Relaxed crystal structures

LaLuAl2O6 (Pmn21), relaxed in r2SCAN+rVV10:
{"group": "Pmn2_1", "cell": {"a": 7.443, "b": 5.328, "c": 5.253}, "sites": [["Lu", "2a", 0, 0.8007, 0.99], ["La", "2a", 0, 0.2692, 0.5072], ["Al", "4b", 0.7505, 0.7455, 0.5044], ["O", "2a", 0, 0.2263, 0.0584], ["O", "2a", 0, 0.7398, 0.4125], ["O", "4b", 0.783, 0.0192, 0.7357], ["O", "4b", 0.7045, 0.458, 0.2984]]}

LuAlO3 (P63/mmc), relaxed in r2SCAN+rVV10:
{"group": "P6_3/mmc", "cell": {"a": 3.36, "c": 11.464}, "sites": [["Lu", "2a", 0, 0, 0], ["Al", "2c", "1/3", "2/3", 0.25], ["O", "2b", 0, 0, 0.25], ["O", "4f", "1/3", "2/3", 0.0913]]}
